Relaxed point defects in CuMg2GaSe4 (I-4)

Each is one defect in a periodic cell, named by the atoms that it adds and removes. Nearby atoms may have rearranged, and its site needn't be the most stable one. Unless it was free, the lattice is the bulk crystal's, which may come from another functional.

One interstitial Ga atom (Cu6Ga7Mg12Se24, charge +2, atomic moments summing to 0.8 μB), relaxed in r2SCAN:
49
Lattice="2.8897 -8.6691 -5.7503 2.8897 8.6691 -5.7503 8.6691 -2.8897 5.7503" pbc="T T T"
Mg 5.935 -2.737 -8.455
Se 4.189 -4.388 -7.223
Se 4.215 1.447 -7.167
Se 7.426 -1.302 -7.084
Cu 2.916 -2.914 -5.779
Mg 5.769 -5.821 -5.744
Cu 8.637 -2.875 -5.691
Mg 11.501 0.025 -5.717
Mg 5.782 0.053 -5.688
Cu 2.901 8.585 -5.704
Se 4.366 -1.597 -4.355
Se 4.32 -7.362 -4.316
Se 7.197 -4.237 -4.343
Se 12.996 -4.25 -4.278
Se 10.121 -1.585 -4.294
Se 7.246 1.612 -4.311
Se 4.365 4.255 -4.3
Ga 5.817 -8.599 -2.871
Mg 2.904 -5.768 -2.877
Mg 8.691 -5.756 -2.912
Ga 5.775 -2.923 -2.891
Mg 2.964 -0.059 -2.867
Mg 8.624 -0.039 -2.898
Ga 5.788 2.857 -2.867
Ga 11.529 -2.882 -2.836
Se 7.15 -7.181 -1.451
Se 7.079 -1.471 -1.451
Se 10.203 1.503 -1.495
Se 7.003 4.433 -1.498
Se 4.459 -4.33 -1.429
Se 10.247 -4.349 -1.431
Se 1.335 -1.442 -1.446
Se 4.467 1.451 -1.434
Se 10.139 -10.218 -1.323
Mg 8.623 -2.939 -0.069
Cu 11.535 -0.022 -0.056
Mg 8.559 3.053 -0.147
Cu 5.807 -5.76 -0.02
Mg 2.925 -2.847 -0.039
Cu 5.803 0.004 -0.011
Se 10.132 -7.113 1.404
Se 7.24 -4.457 1.431
Se 4.325 -1.272 1.418
Se 7.285 1.275 1.406
Ga 10.196 1.388 1.39
Se 10.054 -1.406 1.476
Ga 8.737 -5.745 2.817
Mg 5.75 -2.886 2.802
Ga 8.521 -0.174 3.01

Se in place of one Cu atom (Cu5Ga6Mg12Se25, charge +1), loosely relaxed in r2SCAN:
48
Lattice="2.8897 -8.6691 -5.7503 2.8897 8.6691 -5.7503 8.6691 -2.8897 5.7503" pbc="T T T"
Mg 5.888 -2.965 -8.601
Ga 8.799 -0.118 -8.543
Mg 5.708 2.951 -8.534
Se 4.215 -4.345 -7.21
Se 7.374 -1.469 -7.165
Se 4.203 1.406 -7.148
Mg 5.833 -5.763 -5.832
Cu 2.915 -2.899 -5.752
Cu 2.902 2.912 -5.758
Cu 8.657 2.874 -5.772
Cu 8.658 -2.96 -5.729
Mg 5.804 -0.018 -5.749
Mg 11.548 -0.021 -5.675
Se 13.978 -2.318 -5.219
Se 4.391 -1.608 -4.359
Se 4.384 4.214 -4.364
Se 7.22 -4.267 -4.306
Se 10.091 -1.608 -4.308
Se 7.23 1.552 -4.338
Se 12.861 -4.296 -4.155
Se 4.511 -7.183 -4.087
Mg 8.612 5.666 -3.013
Mg 8.682 -5.816 -2.87
Ga 5.786 -2.916 -2.882
Mg 2.904 -0.072 -2.937
Mg 8.659 -0.008 -2.881
Ga 5.785 2.861 -2.919
Ga 11.426 -2.853 -2.742
Se 10.06 -9.965 -1.662
Se 1.339 -1.478 -1.523
Se 4.448 1.431 -1.49
Se 10.279 1.431 -1.488
Se 7.086 4.32 -1.465
Se 7.121 -7.252 -1.398
Se 10.184 -4.361 -1.365
Se 4.471 -4.311 -1.409
Se 7.094 -1.456 -1.448
Mg 2.873 -2.85 -0.078
Mg 8.684 2.857 -0.145
Mg 8.619 -2.881 0.006
Cu 5.809 0.051 -0.041
Se 10.142 -7.128 1.395
Se 7.252 -4.513 1.392
Se 4.348 -1.311 1.367
Se 10.137 -1.34 1.381
Se 7.274 1.36 1.377
Ga 8.763 0.046 2.749
Ga 8.734 -5.792 2.829

Se in place of one Mg atom (Cu6Ga6Mg11Se25, charge +2), relaxed in r2SCAN:
48
Lattice="2.8897 -8.6691 -5.7503 2.8897 8.6691 -5.7503 8.6691 -2.8897 5.7503" pbc="T T T"
Mg 5.723 -2.937 -8.605
Se 4.193 -4.398 -7.173
Se 7.458 -1.561 -7.141
Se 4.117 1.539 -7.138
Mg 5.758 -5.842 -5.751
Se 5.762 -0.018 -5.784
Cu 8.765 -2.975 -5.725
Se 4.248 -1.661 -4.36
Se 7.267 1.676 -4.383
Se 4.328 -7.395 -4.286
Se 7.213 -4.251 -4.347
Se 13.013 -4.215 -4.293
Se 10.156 -1.585 -4.312
Se 4.321 4.239 -4.34
Ga 5.826 -8.654 -2.881
Mg 2.947 -5.769 -2.879
Mg 8.669 -5.798 -2.884
Ga 11.532 -2.956 -2.876
Ga 5.841 -2.915 -2.891
Mg 2.821 0.04 -2.904
Mg 8.673 -0.032 -2.911
Ga 5.695 2.918 -2.868
Se 4.456 -4.275 -1.451
Se 1.305 -1.442 -1.454
Se 7.075 -1.42 -1.473
Se 4.441 1.421 -1.471
Se 10.202 1.454 -1.475
Se 7.119 4.291 -1.471
Se 10.235 -10.128 -1.435
Se 7.116 -7.242 -1.414
Se 10.214 -4.338 -1.414
Cu 5.812 -5.723 -0.052
Mg 8.699 -8.689 -0.012
Cu 11.515 -5.852 -0.02
Mg 8.622 -2.879 -0.035
Mg 2.873 -2.849 -0.015
Cu 5.761 0.004 -0.002
Cu 11.464 0.055 0.016
Mg 8.671 2.874 0.028
Cu 11.548 5.771 -0.003
Se 7.225 -4.466 1.424
Se 4.325 -1.325 1.43
Se 10.045 -1.317 1.405
Se 7.212 1.314 1.42
Se 10.11 -7.127 1.457
Ga 8.671 -5.778 2.869
Mg 5.786 -2.882 2.86
Ga 8.625 -0.009 2.867

Se in place of one Mg atom (Cu6Ga6Mg11Se25, charge -2), loosely relaxed in r2SCAN:
48
Lattice="2.8897 -8.6691 -5.7503 2.8897 8.6691 -5.7503 8.6691 -2.8897 5.7503" pbc="T T T"
Mg 5.799 -2.898 -8.746
Se 4.354 -4.411 -7.261
Se 7.315 -1.488 -7.242
Se 4.118 1.407 -7.147
Cu 3.304 -2.654 -6.035
Cu 8.59 -2.93 -5.766
Mg 5.836 0.043 -5.84
Mg 5.755 -5.89 -5.659
Se 12.96 -4.204 -4.374
Se 10.051 -1.554 -4.406
Se 4.348 4.128 -4.378
Se 4.307 -7.379 -4.251
Se 7.246 -4.296 -4.297
Se 4.507 -1.52 -4.307
Se 7.247 1.555 -4.323
Se 12.988 0.537 -3.268
Ga 11.541 -2.796 -2.961
Ga 5.759 -8.685 -2.941
Mg 2.907 -0.115 -2.856
Ga 5.752 2.819 -2.892
Mg 8.637 -5.858 -2.769
Ga 5.821 -2.98 -2.814
Mg 8.656 -0.037 -2.848
Ga 11.647 2.65 -2.847
Mg 8.647 5.784 -2.771
Se 10.263 -4.254 -1.563
Se 4.514 -4.441 -1.525
Se 7.086 -7.352 -1.396
Se 1.38 -1.599 -1.421
Se 7.168 -1.531 -1.386
Se 4.455 1.381 -1.409
Se 7.029 4.281 -1.418
Se 10.263 -10.125 -1.328
Se 10.098 1.42 -1.313
Mg 3.018 -3.056 -0.068
Cu 5.855 -5.697 -0.008
Cu 0.156 -0.068 -0.004
Cu 5.796 -0.093 0.014
Cu 11.423 -0.115 0.034
Mg 8.639 -3.067 0.077
Mg 8.561 2.876 0.065
Mg 8.792 -8.599 0.173
Se 9.968 -6.354 0.681
Se 4.334 -1.419 1.441
Se 10.057 -1.448 1.502
Se 7.198 1.26 1.508
Se 7.168 -4.486 1.611
Ga 8.659 -0.063 2.93

Se in place of one Mg atom (Cu6Ga6Mg11Se25, charge -4), loosely relaxed in r2SCAN:
48
Lattice="2.8897 -8.6691 -5.7503 2.8897 8.6691 -5.7503 8.6691 -2.8897 5.7503" pbc="T T T"
Mg 5.704 -2.859 -8.704
Se 7.29 -1.424 -7.315
Se 4.235 -4.389 -7.229
Cu 8.425 -2.985 -5.855
Cu 3.152 -2.699 -5.883
Se 3.812 0.923 -5.889
Mg 5.77 -5.938 -5.806
Mg 6.008 -0.08 -5.582
Cu 2.853 3.068 -5.64
Mg 11.692 -0.017 -5.325
Se 9.822 -1.618 -4.5
Se 13.011 -4.201 -4.431
Se 4.375 -7.382 -4.34
Se 7.243 -4.446 -4.322
Se 4.431 4.332 -4.314
Se 4.662 -1.818 -4.232
Se 7.399 1.558 -4.22
Mg 3.109 0.095 -3.463
Se 12.875 -0.568 -3.159
Ga 5.814 -8.61 -2.974
Ga 11.658 -2.52 -2.996
Ga 5.818 2.865 -2.942
Mg 8.764 -0.097 -2.793
Mg 8.561 5.896 -2.756
Mg 8.705 -5.822 -2.749
Ga 5.86 -3.192 -2.744
Se 10.393 -4.209 -1.68
Se 1.509 -1.357 -1.664
Se 4.467 1.376 -1.593
Se 4.415 -4.535 -1.471
Se 7.167 -7.359 -1.389
Se 7.203 -1.613 -1.386
Se 10.276 1.53 -1.44
Se 7.047 4.294 -1.411
Se 10.173 -10.101 -1.296
Mg 2.971 -2.909 -0.197
Cu 0.192 -0.096 -0.076
Cu 5.804 -0.068 -0.104
Cu 5.881 -5.755 -0.035
Mg 8.798 -3.098 0.036
Mg 8.661 2.88 0.016
Se 9.74 -6.322 0.793
Se 4.336 -1.359 1.366
Se 7.146 1.335 1.418
Se 7.054 -4.273 1.531
Se 9.865 -1.207 1.469
Ga 8.668 -5.642 2.778
Ga 8.488 -0.014 2.947

Se in place of one Mg atom (Cu6Ga6Mg11Se25, charge +1, atomic moments summing to 0.7 μB), loosely relaxed in r2SCAN:
48
Lattice="2.8897 -8.6691 -5.7503 2.8897 8.6691 -5.7503 8.6691 -2.8897 5.7503" pbc="T T T"
Cu 5.782 0.001 -11.493
Mg 5.742 -2.898 -8.617
Se 4.199 -4.362 -7.172
Se 7.527 -1.583 -7.25
Se 4.1 1.541 -7.178
Se 5.437 -0.433 -6.192
Mg 5.77 -5.802 -5.755
Mg 11.559 -0.026 -5.761
Cu 8.762 -2.972 -5.715
Cu 8.653 2.895 -5.713
Se 7.2 1.623 -4.363
Se 4.348 -7.368 -4.296
Se 7.215 -4.234 -4.327
Se 12.998 -4.183 -4.289
Se 10.106 -1.559 -4.313
Se 4.339 4.247 -4.322
Se 4.216 -1.696 -4.239
Ga 5.861 -8.638 -2.905
Mg 2.945 -5.773 -2.861
Mg 8.685 -5.779 -2.876
Ga 11.508 -2.902 -2.88
Mg 8.624 0.034 -2.922
Mg 2.864 0.066 -2.867
Ga 5.778 2.905 -2.895
Ga 11.56 2.888 -2.871
Ga 5.839 -2.911 -2.849
Se 1.312 -1.434 -1.45
Se 10.212 1.459 -1.453
Se 7.141 4.315 -1.45
Se 10.24 -10.114 -1.432
Se 7.122 -7.219 -1.417
Se 4.466 -4.295 -1.421
Se 10.235 -4.336 -1.404
Se 7.104 -1.425 -1.446
Se 4.463 1.469 -1.448
Cu 11.503 -5.868 0.022
Mg 2.875 -2.855 -0.009
Mg 8.658 -2.875 -0.022
Cu 5.782 0.023 -0.016
Cu 11.501 0.085 0.044
Mg 8.686 2.899 0.025
Se 7.241 -4.461 1.42
Se 4.358 -1.32 1.408
Se 10.073 -1.308 1.426
Se 7.232 1.332 1.427
Se 10.081 -7.156 1.468
Mg 5.796 -2.885 2.862
Ga 8.644 0.007 2.878

Se in place of one Mg atom (Cu6Ga6Mg11Se25, charge -1, atomic moments summing to 0.7 μB), loosely relaxed in r2SCAN:
48
Lattice="2.8897 -8.6691 -5.7503 2.8897 8.6691 -5.7503 8.6691 -2.8897 5.7503" pbc="T T T"
Mg 5.811 -2.906 -8.731
Se 4.334 -4.413 -7.246
Se 7.321 -1.49 -7.223
Se 4.125 1.41 -7.149
Cu 3.248 -2.669 -6.03
Cu 8.62 -2.914 -5.756
Mg 5.825 0.031 -5.83
Mg 5.761 -5.896 -5.661
Se 12.973 -4.221 -4.364
Se 10.096 -1.551 -4.382
Se 4.341 4.128 -4.373
Se 7.251 -4.285 -4.309
Se 4.463 -1.547 -4.305
Se 7.224 1.542 -4.31
Se 4.3 -7.364 -4.235
Se 13.12 0.56 -3.246
Ga 5.746 -8.694 -2.937
Ga 11.569 -2.826 -2.945
Mg 2.907 -0.085 -2.851
Mg 8.645 -0.05 -2.858
Ga 5.747 2.834 -2.878
Mg 8.639 -5.866 -2.814
Ga 5.814 -2.996 -2.833
Ga 11.617 2.726 -2.812
Mg 8.63 5.798 -2.781
Se 4.489 -4.457 -1.522
Se 10.242 -4.269 -1.542
Se 7.096 -7.349 -1.403
Se 1.376 -1.567 -1.409
Se 7.138 -1.534 -1.405
Se 4.461 1.386 -1.408
Se 10.134 1.407 -1.351
Se 7.044 4.285 -1.414
Se 10.282 -10.141 -1.35
Cu 5.833 -5.748 -0.013
Mg 2.997 -3.044 -0.049
Cu 0.154 -0.053 0.021
Cu 5.797 -0.09 0.011
Cu 11.436 -0.113 0.034
Mg 8.588 2.871 0.043
Mg 8.812 -8.645 0.122
Mg 8.625 -3.02 0.07
Se 9.932 -6.383 0.737
Se 4.326 -1.403 1.433
Se 10.064 -1.435 1.491
Se 7.215 1.258 1.482
Se 7.142 -4.469 1.572
Ga 8.66 -0.06 2.912

Se in place of one Mg atom (Cu6Ga6Mg11Se25, charge -3, atomic moments summing to 0.7 μB), relaxed in r2SCAN:
48
Lattice="2.8897 -8.6691 -5.7503 2.8897 8.6691 -5.7503 8.6691 -2.8897 5.7503" pbc="T T T"
Mg 5.718 -2.874 -8.679
Se 7.327 -1.459 -7.287
Se 4.203 -4.358 -7.2
Se 3.785 0.934 -6.171
Cu 3.007 -2.647 -5.888
Mg 5.727 -5.925 -5.79
Cu 8.492 -2.994 -5.836
Mg 5.999 -0.029 -5.676
Cu 2.855 3.062 -5.648
Mg 11.613 -0.114 -5.41
Se 7.201 -4.398 -4.351
Se 9.843 -1.659 -4.398
Se 4.399 -7.402 -4.285
Se 12.988 -4.181 -4.344
Se 4.592 -1.712 -4.309
Se 7.357 1.605 -4.276
Se 4.42 4.325 -4.331
Mg 3.028 0.071 -3.339
Se 12.915 -0.488 -3.096
Ga 5.839 -8.682 -2.965
Ga 11.666 -2.551 -2.879
Ga 5.814 2.901 -2.935
Mg 8.619 -5.857 -2.814
Ga 5.817 -3.102 -2.807
Mg 8.735 -0.014 -2.83
Se 10.218 -4.296 -1.608
Se 1.483 -1.356 -1.599
Se 4.45 1.419 -1.585
Se 4.438 -4.492 -1.514
Se 7.143 -1.509 -1.455
Se 7.18 -7.398 -1.372
Se 10.273 1.553 -1.442
Se 7.098 4.315 -1.438
Se 10.204 -10.137 -1.319
Mg 2.992 -2.916 -0.188
Cu 5.882 -5.761 -0.095
Cu 5.774 -0.023 -0.096
Mg 8.742 -2.913 -0.046
Cu 0.173 -0.09 -0.002
Mg 8.67 2.91 0.038
Se 10.043 -6.731 1.133
Se 7.204 -4.361 1.418
Se 4.384 -1.39 1.369
Se 7.162 1.333 1.408
Se 9.918 -1.189 1.472
Ga 8.726 -5.676 2.797
Mg 5.785 -2.856 2.906
Ga 8.509 0.013 2.958

Se in place of one Ga atom (Cu6Ga5Mg12Se25, charge +1), relaxed in r2SCAN:
48
Lattice="2.8897 -8.6691 -5.7503 2.8897 8.6691 -5.7503 8.6691 -2.8897 5.7503" pbc="T T T"
Cu 5.772 0.007 -11.486
Mg 5.765 -2.878 -8.628
Ga 8.66 0.01 -8.621
Mg 5.768 2.894 -8.631
Se 4.23 -4.344 -7.181
Se 7.354 -1.449 -7.193
Se 4.192 1.446 -7.191
Mg 5.729 -0.045 -5.808
Mg 5.746 -5.752 -5.696
Cu 2.911 -2.889 -5.748
Cu 8.672 -2.843 -5.701
Se 7.316 1.508 -4.481
Se 4.24 4.264 -4.486
Se 4.331 -7.353 -4.305
Se 7.222 -4.202 -4.303
Se 12.998 -4.202 -4.311
Se 4.344 -1.563 -4.305
Se 10.153 -1.562 -4.313
Mg 8.682 -5.769 -2.869
Ga 5.782 -2.884 -2.872
Ga 11.555 -2.91 -2.862
Mg 2.855 -0.022 -2.889
Mg 8.672 -0.036 -2.88
Se 5.77 2.869 -2.89
Se 10.183 1.484 -1.471
Se 10.251 -10.102 -1.42
Se 7.127 -7.25 -1.444
Se 4.467 -4.329 -1.447
Se 10.242 -4.333 -1.416
Se 7.105 -1.454 -1.428
Se 1.293 -1.446 -1.433
Se 4.402 1.329 -1.279
Se 7.145 4.424 -1.298
Cu 5.843 -5.776 -0.053
Mg 2.917 -2.853 -0.07
Cu 11.474 0.021 -0.071
Mg 8.692 -8.667 0.003
Mg 8.677 -2.888 -0.002
Cu 5.785 -0.064 0.07
Mg 8.69 2.865 0.062
Se 10.112 -7.091 1.428
Se 7.232 -4.448 1.427
Se 10.105 -1.317 1.434
Se 4.301 -1.35 1.458
Se 7.233 1.309 1.455
Ga 8.673 -5.777 2.857
Mg 5.817 -2.87 2.877
Ga 8.679 -0.004 2.892

Cu in place of one Se atom (Cu7Ga6Mg12Se23, charge +1), relaxed in r2SCAN:
48
Lattice="2.8897 -8.6691 -5.7503 2.8897 8.6691 -5.7503 8.6691 -2.8897 5.7503" pbc="T T T"
Mg 5.85 -2.934 -8.513
Se 7.386 -1.382 -7.16
Se 4.273 1.476 -7.197
Se 4.232 -4.395 -7.112
Cu 2.915 -2.862 -5.768
Mg 11.49 0.056 -5.753
Cu 8.653 -2.911 -5.74
Mg 5.809 0.03 -5.722
Cu 2.936 2.905 -5.742
Cu 8.67 2.908 -5.726
Mg 5.806 5.762 -5.723
Mg 5.673 -5.939 -5.622
Cu 3.988 -7.882 -4.41
Se 7.153 -4.242 -4.354
Se 10.115 -1.561 -4.321
Se 4.359 -1.546 -4.326
Se 7.223 1.595 -4.272
Se 4.368 4.217 -4.279
Se 13.122 -4.156 -4.25
Ga 5.734 -8.564 -2.917
Mg 2.919 -5.746 -2.899
Mg 8.7 -5.735 -2.915
Ga 5.789 -2.869 -2.882
Ga 11.574 -2.824 -2.864
Mg 2.94 0.04 -2.896
Mg 8.674 0.015 -2.849
Ga 5.783 2.895 -2.811
Se 10.194 -10.012 -1.465
Se 7.09 -7.159 -1.477
Se 10.283 -4.306 -1.457
Se 1.385 -1.458 -1.457
Se 4.469 -4.323 -1.448
Se 7.117 -1.459 -1.425
Se 4.445 1.452 -1.369
Se 10.279 1.463 -1.423
Se 7.134 4.347 -1.402
Cu 11.245 5.552 -0.373
Mg 8.696 -2.892 -0.012
Cu 5.82 0.004 0.014
Mg 8.748 2.93 0.006
Se 10.127 -7.095 1.392
Se 7.25 -4.434 1.439
Se 4.308 -1.26 1.413
Se 10.135 -1.318 1.413
Se 7.291 1.359 1.417
Mg 5.748 -2.862 2.849
Ga 8.728 0.034 2.841
Ga 8.679 -5.792 2.855

Cu in place of one Se atom (Cu7Ga6Mg12Se23, charge +3), relaxed in r2SCAN:
48
Lattice="2.8897 -8.6691 -5.7503 2.8897 8.6691 -5.7503 8.6691 -2.8897 5.7503" pbc="T T T"
Mg 5.744 -2.942 -8.65
Mg 5.407 3.237 -8.401
Ga 8.825 -0.294 -8.218
Se 4.16 -4.325 -7.177
Se 4.238 1.428 -7.16
Se 7.255 -1.543 -7.036
Mg 6.096 -5.401 -6.049
Cu 2.923 -2.796 -5.768
Cu 2.952 2.94 -5.772
Cu 8.689 -2.938 -5.66
Mg 11.557 0.016 -5.704
Mg 5.777 0.059 -5.654
Cu 8.676 2.875 -5.694
Cu 4.596 7.752 -4.812
Se 13.15 -4.09 -4.296
Se 4.349 -1.553 -4.305
Se 10.124 -1.536 -4.292
Se 7.267 1.575 -4.274
Se 4.391 4.236 -4.311
Se 7.253 -4.214 -4.214
Mg 8.729 -5.818 -2.87
Ga 5.789 -2.827 -2.875
Ga 11.555 -2.833 -2.867
Mg 2.951 0.099 -2.937
Ga 5.863 2.925 -2.875
Ga 11.443 2.938 -2.926
Mg 8.669 0.007 -2.792
Se 10.173 -10.03 -1.523
Se 4.531 -4.429 -1.529
Se 10.274 -4.313 -1.473
Se 1.441 -1.46 -1.495
Se 7.074 -7.221 -1.407
Se 7.065 -1.445 -1.369
Se 4.51 1.492 -1.448
Se 10.269 1.504 -1.41
Se 7.132 4.409 -1.435
Cu 11.297 5.57 -0.404
Mg 2.991 -3.076 -0.09
Mg 8.723 -2.872 -0.04
Cu 5.848 0.094 0.001
Mg 8.736 2.992 -0.008
Se 4.128 -1.123 1.314
Se 10.051 -6.961 1.355
Se 7.204 -4.375 1.375
Se 10.146 -1.286 1.381
Se 7.296 1.379 1.402
Mg 5.734 -2.844 2.795
Ga 8.712 0.007 2.799

Cu in place of one Se atom (Cu7Ga6Mg12Se23, charge -1), loosely relaxed in r2SCAN:
48
Lattice="2.8897 -8.6691 -5.7503 2.8897 8.6691 -5.7503 8.6691 -2.8897 5.7503" pbc="T T T"
Mg 5.915 -2.764 -8.631
Ga 8.264 0.525 -7.924
Se 4.215 -4.265 -7.345
Se 4.319 1.419 -7.228
Se 7.356 -1.545 -6.875
Mg 5.376 -6.052 -5.909
Cu 3.129 -8.063 -5.818
Cu 2.966 2.898 -5.813
Cu 8.635 -3.155 -5.571
Mg 5.707 -0.059 -5.643
Mg 11.695 -0.107 -5.608
Cu 5.008 -8.163 -4.444
Se 7.009 -4.492 -4.371
Se 13.188 -4.025 -4.389
Se 4.386 4.267 -4.363
Se 10.127 -1.677 -4.281
Se 4.263 -1.636 -4.277
Se 7.221 1.56 -4.311
Mg 3.283 -6.333 -3.195
Mg 8.641 -5.858 -2.917
Ga 5.739 -3.025 -2.91
Mg 2.857 0.009 -2.885
Mg 8.659 -0.045 -2.884
Ga 5.79 2.926 -2.898
Ga 11.631 -2.929 -2.846
Se 10.207 -10.011 -1.617
Se 4.414 -4.466 -1.504
Se 10.247 -4.386 -1.474
Se 7.057 -1.529 -1.485
Se 10.255 1.441 -1.48
Se 4.433 1.5 -1.503
Se 7.137 4.386 -1.477
Se 1.257 -1.39 -1.439
Se 7.346 -7.192 -1.144
Mg 2.916 -2.867 -0.134
Mg 8.67 -2.924 -0.053
Cu 5.712 -0.039 -0.072
Mg 8.801 3.019 -0.058
Cu 11.519 -5.883 -0.016
Cu 5.814 -5.727 0.032
Se 10.125 -1.312 1.339
Se 4.044 -1.092 1.342
Se 7.246 1.39 1.252
Se 10.27 -7.249 1.538
Se 7.227 -4.377 1.473
Mg 5.61 -2.694 2.721
Ga 8.673 0.097 2.713
Ga 8.736 -5.802 2.834

Cu in place of one Mg atom (Cu7Ga6Mg11Se24, charge -1), relaxed in r2SCAN:
48
Lattice="2.8897 -8.6691 -5.7503 2.8897 8.6691 -5.7503 8.6691 -2.8897 5.7503" pbc="T T T"
Cu 5.784 -0.005 -11.487
Mg 5.803 -2.842 -8.566
Ga 8.638 -0.031 -8.575
Mg 5.765 2.837 -8.564
Se 4.205 -4.342 -7.171
Se 7.294 -1.365 -7.097
Se 4.268 1.374 -7.091
Cu 8.655 -2.875 -5.785
Cu 5.771 -0.003 -5.759
Cu 2.917 2.881 -5.771
Mg 5.773 5.772 -5.752
Mg 5.778 -5.785 -5.749
Cu 2.906 -2.865 -5.709
Mg 11.554 0.004 -5.74
Cu 8.629 2.871 -5.723
Se 4.416 -1.508 -4.403
Se 7.129 1.512 -4.406
Se 4.349 -7.346 -4.304
Se 7.218 -4.217 -4.325
Se 12.992 -4.217 -4.304
Se 10.132 -1.577 -4.315
Se 4.327 4.235 -4.299
Mg 8.663 -5.777 -2.877
Ga 5.744 -2.857 -2.924
Mg 2.937 -0.023 -2.938
Mg 8.616 0.018 -2.945
Ga 5.8 2.853 -2.922
Mg 8.665 5.773 -2.882
Ga 11.595 -2.851 -2.826
Se 1.336 -1.442 -1.45
Se 10.222 1.438 -1.455
Se 10.232 -10.107 -1.428
Se 7.107 -7.226 -1.424
Se 4.457 -4.314 -1.44
Se 10.234 -4.333 -1.429
Se 7.099 -1.454 -1.446
Se 4.443 1.454 -1.445
Se 7.101 4.314 -1.446
Mg 8.665 -2.89 -0.016
Cu 5.77 -0.002 -0.009
Mg 8.677 2.891 -0.006
Se 7.234 -4.465 1.425
Se 4.316 -1.326 1.44
Se 10.1 -1.324 1.425
Se 7.233 1.321 1.428
Se 10.124 -7.121 1.453
Ga 8.676 -5.788 2.875
Ga 8.675 -0.002 2.878

Cu in place of one Ga atom (Cu7Ga5Mg12Se24, charge -2), relaxed in r2SCAN:
48
Lattice="2.8897 -8.6691 -5.7503 2.8897 8.6691 -5.7503 8.6691 -2.8897 5.7503" pbc="T T T"
Cu 5.778 -0.003 -11.486
Mg 5.834 -2.949 -8.679
Ga 8.672 -0.033 -8.626
Mg 5.775 2.89 -8.583
Se 4.221 -4.344 -7.169
Se 7.342 -1.451 -7.185
Se 4.201 1.436 -7.151
Mg 5.816 -5.842 -5.788
Cu 8.716 -2.889 -5.755
Mg 11.55 -0.011 -5.755
Cu 8.672 2.833 -5.758
Mg 5.838 0.029 -5.719
Cu 2.894 2.954 -5.741
Mg 5.708 5.746 -5.71
Se 4.334 -7.337 -4.29
Se 7.198 -4.201 -4.334
Se 13.003 -4.222 -4.291
Se 4.337 -1.554 -4.325
Se 10.13 -1.544 -4.283
Se 7.213 1.571 -4.347
Se 4.346 4.207 -4.322
Mg 8.681 -5.779 -2.942
Ga 5.768 -2.886 -2.873
Ga 11.577 -2.877 -2.871
Mg 8.601 0.062 -2.938
Cu 5.795 2.883 -2.863
Ga 11.534 2.9 -2.874
Mg 2.941 0.05 -2.823
Mg 8.614 5.714 -2.811
Se 7.143 -7.237 -1.479
Se 1.319 -1.442 -1.454
Se 10.205 1.46 -1.458
Se 10.237 -10.106 -1.437
Se 4.457 -4.314 -1.415
Se 10.22 -4.328 -1.445
Se 7.101 -1.449 -1.434
Se 4.457 1.449 -1.421
Se 7.101 4.321 -1.406
Cu 11.553 -5.78 0.001
Mg 8.662 -2.878 -0.002
Cu 5.722 0.006 0.006
Mg 8.647 2.946 -0.041
Se 10.099 -7.113 1.44
Se 7.226 -4.451 1.412
Se 4.322 -1.363 1.447
Se 10.111 -1.327 1.426
Se 7.257 1.308 1.408
Ga 8.683 0.003 2.874

Cu in place of one Ga atom (Cu7Ga5Mg12Se24, charge -1, atomic moments summing to 0.8 μB), relaxed in r2SCAN:
48
Lattice="2.8897 -8.6691 -5.7503 2.8897 8.6691 -5.7503 8.6691 -2.8897 5.7503" pbc="T T T"
Mg 5.833 -2.961 -8.651
Ga 8.668 -0.023 -8.626
Mg 5.776 2.893 -8.599
Se 4.22 -4.354 -7.167
Se 7.347 -1.447 -7.176
Se 4.192 1.445 -7.167
Mg 5.803 -5.842 -5.766
Cu 8.717 -2.897 -5.761
Cu 8.671 2.836 -5.77
Cu 14.441 -2.892 -5.738
Mg 5.808 0.03 -5.728
Mg 11.559 -0.007 -5.749
Mg 5.741 5.748 -5.725
Se 7.198 1.61 -4.355
Se 4.33 -7.347 -4.291
Se 7.205 -4.21 -4.334
Se 13.017 -4.224 -4.282
Se 4.336 -1.559 -4.328
Se 10.124 -1.55 -4.294
Se 4.359 4.174 -4.339
Mg 8.679 -5.778 -2.921
Ga 5.771 -2.885 -2.887
Ga 11.57 -2.887 -2.869
Mg 8.606 0.066 -2.924
Cu 5.786 2.89 -2.856
Mg 2.922 0.029 -2.832
Mg 8.64 5.735 -2.825
Se 7.133 -7.24 -1.464
Se 10.205 1.472 -1.45
Se 10.238 -10.104 -1.431
Se 4.467 -4.316 -1.43
Se 10.221 -4.326 -1.441
Se 1.318 -1.451 -1.435
Se 7.098 -1.443 -1.445
Se 4.45 1.448 -1.426
Se 7.116 4.322 -1.416
Cu 11.553 -5.78 -0.005
Mg 8.661 -2.878 -0.002
Cu 5.731 0 -0.005
Cu 11.549 0.066 0
Mg 8.654 2.944 -0.005
Se 10.103 -7.107 1.438
Se 7.229 -4.456 1.417
Se 4.322 -1.351 1.446
Se 10.106 -1.325 1.43
Se 7.248 1.309 1.415
Ga 8.661 -5.768 2.873
Ga 8.678 0.001 2.878
